Relaxed structures from a DFT study of an O vacancy near the interface of amorphous HfO2 on monolayer WSe2

They can include metastable forms and reference structures, such as a clean host or a free molecule. Learned potentials proposed many of the starting structures, and made any amorphous part.

A periodic cell (H16Hf100O207Se64W32, charge +1, net moment 1 μB), relaxed in HSE06+D3(BJ):
419
Lattice="13.1978 11.4296 0 -13.1978 11.4296 0 0 0 20.1295" pbc="T T T"
Se -4.572 6.42 1.539
Se -6.258 14.96 1.545
Se -2.907 14.954 1.545
Se 6.951 14.964 1.536
Se -4.602 17.845 1.536
Se -1.274 17.828 1.548
Se -2.897 3.532 1.558
Se 0.363 3.536 1.605
Se 3.622 3.511 1.633
Se -1.262 6.392 1.587
Se 1.989 6.403 1.63
Se 5.238 6.389 1.595
Se -9.579 9.301 1.608
Se -6.215 9.283 1.566
Se -2.908 9.266 1.576
Se 0.366 9.25 1.611
Se 3.608 9.287 1.639
Se 6.951 9.286 1.582
Se 10.278 9.273 1.569
Se -11.207 12.107 1.63
Se -7.912 12.134 1.612
Se -4.566 12.108 1.552
Se -1.268 12.105 1.59
Se 1.992 12.095 1.626
Se 5.28 12.137 1.611
Se 8.63 12.115 1.55
Se 11.93 12.12 1.594
Se 3.625 14.942 1.602
Se 0.362 14.959 1.575
Se 1.993 17.839 1.59
Se 5.263 17.83 1.557
Se 0.362 20.695 1.589
W -2.931 5.443 3.201
W -6.237 5.452 3.166
W -7.898 8.329 3.189
W -4.576 8.318 3.205
W -1.29 8.293 3.245
W 5.29 8.324 3.219
W 8.613 8.32 3.196
W -6.218 11.181 3.217
W -2.93 11.168 3.232
W 6.975 11.19 3.218
W 10.265 11.171 3.227
W -4.577 14.022 3.187
W -1.29 14.015 3.231
W 5.31 14.048 3.234
W 8.623 14.026 3.187
W -6.246 16.874 3.184
W -2.934 16.874 3.178
W 0.34 16.871 3.222
W 3.63 16.864 3.22
W -1.29 19.723 3.22
W 2.001 19.739 3.25
W -1.292 2.586 3.251
W 1.986 2.572 3.284
W 0.342 5.438 3.265
W 3.624 5.426 3.263
W 1.998 8.306 3.286
W -12.848 11.151 3.272
W -9.55 11.169 3.279
W 0.352 11.151 3.277
W 3.648 11.172 3.286
W -7.888 14.039 3.25
W 1.989 14.007 3.261
Se -4.597 6.395 4.826
Se 5.314 6.404 4.835
Se -6.194 14.992 4.841
Se 6.999 15.002 4.828
Se -4.588 17.827 4.819
Se 5.311 17.839 4.801
Se 0.332 3.541 4.924
Se 3.642 3.527 4.916
Se -2.959 3.553 4.869
Se -1.32 6.39 4.902
Se 1.979 6.388 4.916
Se -9.525 9.242 4.899
Se 0.338 9.244 4.928
Se -6.237 9.261 4.851
Se -2.946 9.259 4.886
Se 3.672 9.254 4.925
Se 6.966 9.269 4.856
Se 10.255 9.253 4.87
Se -11.202 12.096 4.939
Se -7.85 12.135 4.904
Se -4.578 12.138 4.869
Se -1.304 12.125 4.906
Se 1.996 12.114 4.934
Se 8.62 12.141 4.868
Se 11.892 12.112 4.91
Se 5.347 12.153 4.9
Se -2.951 14.988 4.853
Se 0.335 14.984 4.894
Se 3.641 14.976 4.888
Se -1.314 17.818 4.87
Se 1.982 17.819 4.873
Se 0.342 20.662 4.906
H -7.37 6.652 7.028
H 5.849 6.658 7.066
H 2.84 17.128 7.144
H 2.857 5.706 7.158
H -4.705 7.035 7.295
O 5.462 14.848 7.258
O -7.745 14.868 7.27
H -4.696 18.476 7.348
H 0.39 0.346 7.529
H 0.379 11.775 7.527
O 3.557 6.087 7.696
O 0.156 10.845 7.684
O 3.546 17.514 7.672
O 0.155 22.279 7.687
O 0.962 2.08 7.764
O -2.224 2.514 7.8
O 0.959 13.513 7.751
O -2.208 13.935 7.82
O -7.057 6.307 7.872
O 6.161 6.307 7.908
O -4.787 7.715 7.973
O 8.414 7.727 8.023
Hf 5.974 13.148 8.094
Hf -7.229 13.162 8.094
O -10.359 9.385 8.17
O 2.833 9.369 8.194
O -9.162 12.398 8.277
O 4.043 12.378 8.268
O -5.223 12.786 8.447
O -0.104 5.022 8.482
O 1.058 7.65 8.544
O 7.978 12.764 8.456
O -0.097 16.476 8.467
O 1.053 19.105 8.53
Hf -0.505 3.145 8.601
Hf -0.491 14.601 8.595
Hf 5.009 4.711 8.734
Hf 5.007 16.133 8.708
O -1.249 8.611 8.889
O -7.161 11.144 8.927
O -1.254 20.065 8.924
O -2.513 6.371 9.019
O 6.048 11.138 8.95
O -2.51 17.819 9.047
Hf 3.008 7.513 9.109
Hf 0.665 9.63 9.08
Hf -10.788 13.328 9.079
Hf 2.409 13.31 9.064
O 3.183 15.217 9.115
Hf 3.008 18.952 9.082
Hf 0.669 21.077 9.094
O 3.186 3.805 9.152
Hf -3.179 8.234 9.29
O -8.182 8.52 9.316
O 5.027 8.523 9.32
Hf -9.115 10.479 9.271
Hf 4.098 10.468 9.276
Hf 9.924 13.44 9.32
Hf -3.263 13.451 9.344
Hf -3.178 19.68 9.345
Hf -0.455 6.672 9.546
Hf -6.358 7.479 9.46
Hf 6.84 7.482 9.503
O -4.41 15.171 9.627
O 8.77 15.154 9.603
Hf -0.442 18.12 9.552
O -3.325 11.226 9.711
O 9.872 11.202 9.701
O -7.367 14.339 9.703
O 5.828 14.332 9.696
O -5.072 9.192 9.83
O -11.08 11.401 9.799
O 2.125 11.384 9.791
O 8.126 9.185 9.892
Hf -5.382 11.224 9.861
Hf 7.815 11.213 9.9
O -1.412 1.328 10.195
O 0.851 2.924 10.221
O 4.108 6.072 10.216
O 0.854 14.336 10.206
O -6.695 16.908 10.208
O 6.487 16.92 10.171
O 4.076 17.464 10.195
O -1.903 3.623 10.316
O -1.441 12.758 10.27
O -1.88 15.063 10.317
Hf -3.279 5.168 10.583
O 1.656 6.22 10.61
O 2.26 9.019 10.625
Hf -3.253 16.61 10.608
O 1.641 17.658 10.58
O 2.279 20.458 10.593
O -4.395 7.023 10.699
O -4.371 18.461 10.767
O -0.144 10.553 10.885
O -0.128 22.003 10.91
Hf 2.366 4.338 11.017
Hf 7.312 14.718 11.026
Hf -5.89 14.762 11.03
Hf 2.376 15.779 10.971
O -4.832 12.875 11.082
O 8.388 12.858 11.089
O 3.207 13.545 11.095
O -10.013 13.557 11.121
O -0.072 7.995 11.185
O -2.702 8.976 11.196
O -0.054 19.449 11.185
O 4.337 10.735 11.334
O -8.899 10.765 11.34
Hf -2.032 11.095 11.324
Hf 11.184 11.121 11.291
O -2.689 20.413 11.257
O -1.634 6.057 11.38
O -1.601 17.492 11.397
O -6.795 7.84 11.559
O 6.391 7.844 11.598
O -6.119 10.495 11.672
O 7.094 10.471 11.732
Hf -0.561 2.639 11.776
Hf 1.685 10.946 11.798
Hf -11.494 10.985 11.825
Hf -0.551 14.051 11.782
Hf 5.234 6.075 11.912
Hf 5.239 17.489 11.875
Hf -4.732 8.742 12.046
O -4.358 4.331 12.107
Hf 1.717 7.706 12.125
Hf 8.472 8.749 12.123
O -4.359 15.803 12.127
Hf 1.753 19.149 12.099
O -6.911 13.345 12.301
O 6.299 13.294 12.293
O 0.877 15.631 12.344
O 0.874 4.206 12.391
O 3.764 4.699 12.398
Hf -8.811 12.714 12.417
Hf 4.398 12.679 12.383
O 3.759 16.116 12.37
O 3.815 7.804 12.512
O 6.32 15.842 12.514
O -6.874 15.876 12.547
O 3.847 19.226 12.452
O 0.747 1.227 12.646
Hf -1.499 7.632 12.643
Hf -7.892 9.368 12.58
Hf 5.29 9.351 12.64
O 0.77 12.63 12.615
O 11.236 12.685 12.644
O -1.926 12.65 12.733
Hf -1.457 19.071 12.656
O 9.363 10.622 12.944
O -3.82 10.663 12.873
Hf -5.562 11.953 13.107
O 1.411 20.894 13.147
O 1.343 9.467 13.156
Hf 7.644 11.925 13.167
O -1.432 3.687 13.314
O -10.255 11.612 13.336
O 2.954 11.554 13.301
O -1.436 15.128 13.299
O -3.451 8.036 13.485
O 0.48 18.43 13.527
O 0.432 7.034 13.571
O -7.593 11.292 13.603
O 5.591 11.267 13.636
O -3.412 19.49 13.59
O -6.016 8.935 13.678
O -1.287 9.499 13.666
O -1.198 20.882 13.718
O 7.15 8.884 13.759
O -4.634 13.688 13.77
O 8.563 13.664 13.794
Hf 7.841 15.641 13.926
Hf -5.358 15.664 13.939
O -9.504 13.912 13.983
O 3.703 13.871 13.956
O 5.257 17.725 14.048
Hf -0.009 5.016 14.122
O -5.21 6.206 14.092
O -1.775 6.174 14.135
O 5.273 6.326 14.089
Hf 0.029 16.433 14.07
Hf -2.661 2.365 14.217
Hf -2.664 13.812 14.224
O -1.734 17.611 14.155
O -5.188 17.651 14.224
Hf 4.3 4.36 14.43
Hf 1.895 12.92 14.394
Hf -11.331 12.983 14.44
Hf 4.287 15.768 14.393
O 2.732 5.6 14.611
O -8.333 8.992 14.601
O 2.723 17.012 14.596
O 4.807 9.002 14.676
O 0.671 14.481 14.724
O 0.645 3.111 14.84
Hf 10.338 9.939 14.805
Hf -2.955 10.025 14.761
Hf 0.333 9.411 15.041
O -3.617 4.235 15.142
Hf -3.452 6.484 15.149
Hf -6.538 7.541 15.058
O -5.519 11.391 15.107
O 10.412 11.993 15.144
O -6.955 15.309 15.109
O 6.233 15.293 15.081
O -3.62 15.655 15.138
Hf 0.442 20.829 15.075
Hf 6.663 7.516 15.181
O 7.614 11.438 15.172
Hf -3.376 17.898 15.219
Hf 3.556 18.718 15.226
Hf 3.511 7.303 15.252
O -2.955 12.087 15.284
O 1.229 11.237 15.416
O -11.954 11.275 15.422
Hf -7.573 10.744 15.551
Hf 5.601 10.749 15.59
O 2.028 8.575 15.762
O 2.26 20.142 15.762
O -3.039 8.349 15.921
O -1.271 10.317 16.015
O -1.742 2.586 16.092
O -1.704 14.065 16.123
O -0.051 16.478 16.113
O -2.997 19.721 16.089
O -1.194 21.658 16.089
O -0.087 5.169 16.151
O -5.238 6.867 16.427
O -7.962 7.12 16.397
O 5.175 7.062 16.449
O 2.232 13.529 16.443
O 2.264 2.093 16.471
O 4.194 15.396 16.517
O 4.209 3.978 16.552
O -6.519 9.387 16.598
O -5.193 18.218 16.606
O 0.041 19.305 16.551
O 6.606 9.357 16.681
O -7.132 12.59 16.659
O 6.013 12.589 16.718
O -0.352 8.01 16.833
O -9.173 11.091 16.809
O 3.973 11.115 16.817
Hf 0.295 14.548 16.763
Hf 0.192 3.204 16.896
Hf -4.915 12.2 16.945
O -5.098 14.306 16.906
O 8.076 14.285 16.914
O 9.534 10.633 16.997
Hf 11.385 11.976 17.049
Hf 8.206 12.21 17.027
O -2.645 17.094 16.986
O -3.021 5.815 17.081
O 2.895 6.6 17.07
O -3.594 10.611 17.144
Hf -1.827 11.996 17.139
Hf -7.053 14.802 17.094
Hf 6.147 14.832 17.076
O 3.015 18.023 17.052
Hf -3.15 3.698 17.248
Hf -3.189 15.135 17.192
Hf -11.277 11.594 17.388
Hf 1.917 11.577 17.387
O 0.046 1.167 17.562
O 0.062 12.591 17.569
Hf -0.68 17.792 17.635
Hf 1.597 8.001 17.814
Hf -2.401 8.899 17.78
Hf 1.837 19.497 17.815
Hf -0.872 6.091 17.903
O 9.922 13.063 17.93
O -3.257 13.12 17.974
O 6.449 16.573 18.033
Hf -2.797 20.422 17.994
Hf 3.162 3.097 18.09
Hf 3.147 14.61 18.084
O -6.87 16.551 18.14
O -1.345 4.074 18.159
Hf 4.773 17.905 18.212
Hf -5.013 6.443 18.307
Hf 4.574 6.449 18.252
O 1.346 9.955 18.278
O 1.318 15.211 18.303
O 1.365 21.396 18.271
O 1.362 3.724 18.379
Hf -8.136 11.925 18.427
O -5.897 11.485 18.545
Hf 4.988 12 18.456
Hf -5.301 17.846 18.495
O -4.331 8.384 18.59
Hf -6.115 9.433 18.55
O 7.231 11.455 18.617
Hf 6.831 9.442 18.674
O -1.479 10.542 18.698
O 11.516 10.597 18.737
O -8.019 13.995 18.674
O 5.149 14.058 18.68
O -1.854 18.948 18.746
O 8.648 8.398 18.809
O -10.109 12.546 18.782
O 3.036 12.616 18.77
O 0.846 18.142 18.812
O -4.207 4.579 18.927
O 0.755 6.591 18.867
O -1.965 7.392 18.917
O -6.716 7.494 18.904
H -0.536 10.422 18.898
O -4.185 16.093 18.876
O 3.685 19.531 18.932
O 6.245 7.492 19.002
O 3.473 8.059 18.967
H -0.768 21.845 18.996
H -8.991 8.929 19.148
O 3.57 16.441 19.127
O 3.501 4.947 19.172
H 3.934 8.893 19.216
O -7.934 10.09 19.174
O 5.069 10.149 19.215
H 2.672 16.807 19.213
H 2.572 5.232 19.259
H 8.457 15.447 19.497
H -4.53 15.479 19.534

A periodic cell (H16Hf100O207Se64W32), relaxed in HSE06+D3(BJ):
419
Lattice="13.1978 11.4296 0 -13.1978 11.4296 0 0 0 20.1295" pbc="T T T"
Se -4.577 6.417 1.54
Se -4.574 12.109 1.544
Se -6.269 14.96 1.538
Se -2.924 14.958 1.526
Se 6.946 14.96 1.537
Se -4.61 17.838 1.535
Se -1.281 17.827 1.544
Se -2.903 3.528 1.56
Se 0.358 3.535 1.607
Se 3.618 3.512 1.635
Se -1.267 6.389 1.588
Se 1.984 6.401 1.633
Se 5.231 6.386 1.601
Se 0.361 9.248 1.61
Se -9.583 9.3 1.605
Se -6.22 9.281 1.564
Se -2.915 9.264 1.573
Se 3.604 9.283 1.642
Se 6.944 9.28 1.587
Se 10.269 9.268 1.569
Se -11.212 12.107 1.629
Se -7.916 12.136 1.612
Se -1.276 12.107 1.584
Se 1.987 12.093 1.624
Se 5.276 12.133 1.614
Se 8.622 12.111 1.553
Se 11.923 12.117 1.593
Se 3.621 14.94 1.601
Se 0.354 14.958 1.571
Se 1.989 17.837 1.586
Se 5.259 17.828 1.556
Se 0.357 20.693 1.586
W -6.242 5.45 3.167
W -2.937 5.44 3.203
W -7.903 8.328 3.188
W -4.581 8.317 3.204
W -1.296 8.293 3.244
W 5.284 8.321 3.224
W 8.606 8.313 3.198
W -6.223 11.179 3.214
W -2.937 11.167 3.225
W 6.969 11.185 3.222
W 10.259 11.167 3.227
W -4.585 14.025 3.176
W -1.303 14.018 3.222
W 5.304 14.045 3.236
W 8.617 14.023 3.189
W -6.253 16.868 3.185
W -2.941 16.869 3.173
W 0.335 16.871 3.218
W 3.625 16.863 3.219
W -1.296 19.72 3.218
W 1.997 19.737 3.247
W -1.297 2.583 3.252
W 1.981 2.57 3.286
W 0.336 5.436 3.267
W 3.617 5.425 3.268
W 1.992 8.305 3.288
W -12.853 11.149 3.271
W -9.554 11.167 3.277
W 0.344 11.152 3.272
W 3.641 11.17 3.287
W -7.891 14.039 3.252
W 1.981 14.005 3.257
Se -4.602 6.394 4.826
Se 5.309 6.4 4.84
Se -6.242 9.261 4.849
Se -6.196 14.987 4.842
Se -2.961 14.986 4.847
Se 6.993 15 4.829
Se -4.593 17.82 4.819
Se 5.305 17.838 4.801
Se 0.326 3.538 4.926
Se 3.637 3.524 4.919
Se -2.964 3.551 4.87
Se -1.326 6.39 4.903
Se 1.972 6.388 4.92
Se -9.53 9.24 4.896
Se 0.33 9.246 4.926
Se 10.25 9.249 4.869
Se -2.952 9.261 4.883
Se 3.664 9.253 4.928
Se 6.961 9.264 4.86
Se -11.207 12.092 4.938
Se -7.854 12.132 4.902
Se -4.583 12.14 4.862
Se -1.313 12.127 4.898
Se 1.986 12.114 4.932
Se 8.615 12.137 4.87
Se 11.887 12.108 4.909
Se 5.34 12.15 4.902
Se 0.325 14.982 4.887
Se 3.633 14.974 4.887
Se -1.32 17.814 4.866
Se 1.975 17.817 4.87
Se 0.337 20.659 4.903
H -7.359 6.637 7.029
H 5.848 6.654 7.071
H 2.847 17.117 7.138
H 2.862 5.704 7.156
H -4.7 7.031 7.298
O 5.458 14.846 7.262
O -7.744 14.87 7.276
H -4.703 18.477 7.349
H 0.392 0.338 7.538
H 0.379 11.77 7.534
O 3.559 6.085 7.7
O 0.152 10.842 7.695
O 3.552 17.505 7.665
O 0.153 22.272 7.695
O 0.963 2.078 7.769
O -2.224 2.512 7.805
O 0.962 13.514 7.757
O -2.201 13.92 7.832
O -7.046 6.295 7.875
O 6.162 6.304 7.913
O -4.785 7.714 7.971
O 8.408 7.73 8.023
Hf 5.972 13.145 8.097
Hf -7.224 13.166 8.101
O -10.351 9.389 8.16
O 2.834 9.369 8.194
O -9.159 12.401 8.279
O 4.041 12.376 8.271
O -0.104 5.018 8.489
O 1.058 7.649 8.549
O -5.217 12.784 8.45
O 7.976 12.76 8.455
O -0.097 16.473 8.459
O 1.06 19.101 8.527
Hf -0.506 3.139 8.609
Hf -0.49 14.6 8.604
Hf 5.013 4.71 8.744
Hf 5.009 16.13 8.717
O -1.249 8.609 8.889
O -7.159 11.151 8.932
O -1.254 20.058 8.916
O -2.513 6.371 9.018
O 6.045 11.14 8.958
O -2.517 17.815 9.036
Hf 3.01 7.514 9.11
Hf 0.66 9.628 9.094
Hf -10.785 13.328 9.083
Hf 2.41 13.31 9.07
O 3.184 15.22 9.131
Hf 3.02 18.956 9.066
Hf 0.671 21.069 9.101
O 3.188 3.806 9.161
Hf -3.179 8.236 9.293
O -8.166 8.534 9.295
O 5.029 8.527 9.318
Hf -9.111 10.48 9.271
Hf 4.095 10.467 9.283
Hf 9.922 13.438 9.326
Hf -3.18 19.676 9.343
Hf -3.262 13.446 9.358
Hf -0.456 6.671 9.548
Hf -6.357 7.477 9.459
Hf 6.837 7.482 9.508
Hf -0.445 18.117 9.542
O -4.407 15.17 9.629
O 8.771 15.154 9.603
O -3.322 11.219 9.729
O 9.872 11.204 9.704
O -7.361 14.341 9.708
O 5.827 14.325 9.699
O -5.073 9.191 9.826
O -11.078 11.399 9.798
O 2.121 11.384 9.793
O 8.125 9.185 9.893
Hf -5.378 11.223 9.867
Hf 7.814 11.213 9.905
O -1.413 1.328 10.201
O 0.851 2.919 10.227
O 4.121 6.084 10.216
O 0.848 14.326 10.215
O -6.688 16.905 10.215
O 6.5 16.901 10.179
O 4.112 17.506 10.178
O -1.903 3.622 10.323
O -1.454 12.755 10.301
O -1.878 15.063 10.32
Hf -3.278 5.168 10.582
O 1.663 6.218 10.613
O 2.264 9.019 10.623
Hf -3.253 16.609 10.609
O 1.658 17.645 10.58
O 2.297 20.454 10.581
O -4.394 7.022 10.695
O -4.367 18.463 10.766
O -0.145 10.556 10.897
O -0.125 22.004 10.912
Hf 2.364 4.335 11.025
Hf 7.309 14.723 11.029
Hf -5.885 14.764 11.043
Hf 2.362 15.765 10.986
O -4.822 12.878 11.084
O 8.39 12.862 11.085
O 3.204 13.534 11.101
O -10.013 13.551 11.122
O -0.069 7.995 11.182
O -2.7 8.973 11.199
O -0.035 19.452 11.165
O -2.684 20.416 11.247
O 4.333 10.733 11.341
O -8.894 10.764 11.34
Hf 11.184 11.118 11.296
O -1.635 6.059 11.379
Hf -2.035 11.095 11.357
O -1.589 17.501 11.371
O -6.791 7.841 11.553
O 6.39 7.844 11.6
O -6.11 10.495 11.676
O 7.095 10.472 11.736
Hf -0.56 2.636 11.784
Hf -11.49 10.99 11.826
Hf 1.688 10.957 11.805
Hf -0.566 14.041 11.804
Hf 5.24 6.07 11.922
Hf 5.246 17.493 11.874
Hf -4.727 8.738 12.047
O -4.359 4.336 12.105
Hf 1.721 7.708 12.125
Hf 8.473 8.747 12.127
O -4.362 15.813 12.127
Hf 1.769 19.147 12.089
O -6.907 13.336 12.294
O 6.302 13.293 12.295
O 0.874 4.202 12.396
O 3.761 4.702 12.398
Hf -8.806 12.713 12.419
Hf 4.4 12.677 12.392
O 0.876 15.619 12.356
O 3.764 16.123 12.356
O 3.812 7.805 12.516
O 6.317 15.838 12.525
O 3.857 19.229 12.451
Hf -1.496 7.632 12.647
Hf 5.291 9.349 12.65
Hf -7.885 9.37 12.584
O 0.771 12.631 12.62
O -6.881 15.865 12.554
Hf -1.444 19.078 12.64
O 0.751 1.226 12.65
O 11.242 12.681 12.653
O -1.924 12.652 12.773
O 9.368 10.626 12.936
O -3.814 10.661 12.877
Hf -5.551 11.959 13.113
O 1.424 20.893 13.137
O 1.341 9.472 13.155
Hf 7.647 11.924 13.173
O -1.427 3.684 13.322
O -10.249 11.611 13.337
O 2.954 11.561 13.311
O -1.448 15.137 13.302
O -3.448 8.022 13.479
O 0.498 18.433 13.517
O 0.437 7.028 13.563
O -7.588 11.293 13.605
O 5.594 11.27 13.64
O -3.399 19.5 13.574
O -6.01 8.929 13.674
O -1.293 9.503 13.662
O -1.186 20.885 13.7
O 7.148 8.883 13.764
O -4.635 13.693 13.767
O 8.569 13.664 13.789
Hf 7.851 15.641 13.929
O -9.499 13.911 13.982
O 3.704 13.88 13.954
Hf -5.352 15.67 13.955
O 5.272 17.73 14.043
Hf -0.001 5.014 14.131
O -5.201 6.205 14.097
O -1.766 6.172 14.141
O 5.269 6.328 14.091
Hf 0.029 16.438 14.07
O -1.722 17.617 14.115
Hf -2.658 2.363 14.226
O -5.193 17.664 14.194
Hf -2.666 13.844 14.277
Hf 4.306 4.359 14.44
Hf 1.893 12.935 14.405
Hf -11.323 12.979 14.447
Hf 4.309 15.77 14.388
O 2.731 5.596 14.615
O -8.325 8.99 14.602
O 2.748 17.011 14.59
O 4.794 9.012 14.675
O 0.65 14.473 14.733
O 0.651 3.107 14.846
Hf 10.352 9.943 14.8
Hf -2.959 10.043 14.778
Hf 0.334 9.432 15.034
O -3.611 4.229 15.146
Hf -6.529 7.542 15.063
O -5.513 11.376 15.105
O -6.951 15.331 15.122
O 6.25 15.292 15.087
O -3.638 15.667 15.149
Hf 0.452 20.821 15.068
Hf -3.444 6.486 15.153
Hf 3.509 7.304 15.25
Hf 6.677 7.507 15.196
O 7.621 11.431 15.174
O 10.398 11.997 15.156
Hf -3.367 17.902 15.197
Hf 3.565 18.717 15.227
O -2.996 12.097 15.306
O 1.232 11.248 15.421
O -11.936 11.267 15.423
Hf -7.563 10.743 15.553
Hf 5.604 10.743 15.594
O 2.011 8.571 15.756
O 2.269 20.139 15.758
O -3.037 8.355 15.918
O -1.266 10.343 15.998
O -1.736 2.58 16.1
O -1.687 14.045 16.128
O 0.037 16.5 16.098
O -3.003 19.737 16.075
O -1.174 21.677 16.055
O -0.084 5.166 16.159
O -5.228 6.863 16.43
O -7.951 7.11 16.396
O 5.169 7.066 16.447
O 2.228 13.538 16.444
O 2.263 2.085 16.475
O 4.21 3.949 16.543
O 4.209 15.392 16.51
O -6.511 9.373 16.59
O -5.175 18.201 16.594
O 0.048 19.307 16.555
O 6.604 9.344 16.677
O -7.127 12.58 16.655
O 6.021 12.588 16.716
O -0.376 8.021 16.846
O -9.167 11.082 16.811
O 3.977 11.117 16.817
Hf 0.273 14.57 16.783
Hf 0.198 3.194 16.904
Hf -4.896 12.212 16.936
O -5.092 14.287 16.866
O 8.086 14.275 16.924
O -2.526 17.114 16.851
O 9.549 10.629 17.007
Hf 8.213 12.196 17.035
O -3.012 5.808 17.082
O 2.886 6.608 17.066
O -3.579 10.606 17.149
Hf -1.825 12.019 17.141
Hf 11.388 11.959 17.059
Hf -7.03 14.807 17.106
Hf 6.157 14.827 17.081
O 3.025 18.022 17.052
Hf -3.145 3.688 17.255
Hf -3.223 15.207 17.316
Hf -11.268 11.585 17.391
Hf 1.912 11.591 17.395
O 0.05 1.157 17.568
O 0.068 12.601 17.596
Hf -0.667 17.767 17.624
Hf 1.589 8.004 17.811
Hf -2.382 8.9 17.779
Hf 1.839 19.491 17.816
Hf -0.877 6.085 17.911
O 9.93 13.056 17.943
O -3.245 13.132 17.99
O 6.459 16.57 18.038
Hf -2.824 20.387 17.999
Hf 3.175 3.092 18.089
Hf 3.154 14.606 18.076
O -6.922 16.558 18.125
O -1.341 4.067 18.169
H -1.274 15.441 18.154
Hf 4.782 17.905 18.213
Hf -5.004 6.443 18.31
Hf 4.569 6.464 18.258
O 1.338 9.961 18.271
O 1.338 15.208 18.318
O 1.372 21.391 18.281
O 1.369 3.714 18.383
Hf -8.123 11.921 18.422
Hf -6.1 9.434 18.541
O -5.886 11.48 18.535
Hf 4.997 11.993 18.454
Hf -5.297 17.774 18.501
O -4.323 8.382 18.591
O 7.229 11.435 18.612
Hf 6.815 9.402 18.677
O -1.462 10.541 18.692
O 11.527 10.555 18.722
O -8.011 13.988 18.674
O 5.159 14.053 18.682
O -4.181 16.191 18.738
O -1.851 18.923 18.73
O 8.636 8.381 18.822
O -10.1 12.54 18.782
O 3.043 12.617 18.771
O 0.862 18.141 18.82
O -4.199 4.577 18.933
O 0.752 6.591 18.867
O -1.97 7.387 18.924
O -6.706 7.493 18.904
H -0.515 10.424 18.879
O 3.696 19.53 18.932
O 6.199 7.497 19.032
O 3.443 8.074 18.97
H -0.757 21.789 18.969
H -8.977 8.927 19.144
O 3.584 16.439 19.126
O 3.499 4.947 19.168
H 2.568 5.225 19.248
H 3.909 8.904 19.217
O -7.92 10.087 19.174
O 5.061 10.151 19.223
H 2.683 16.801 19.204
H 8.459 15.446 19.497
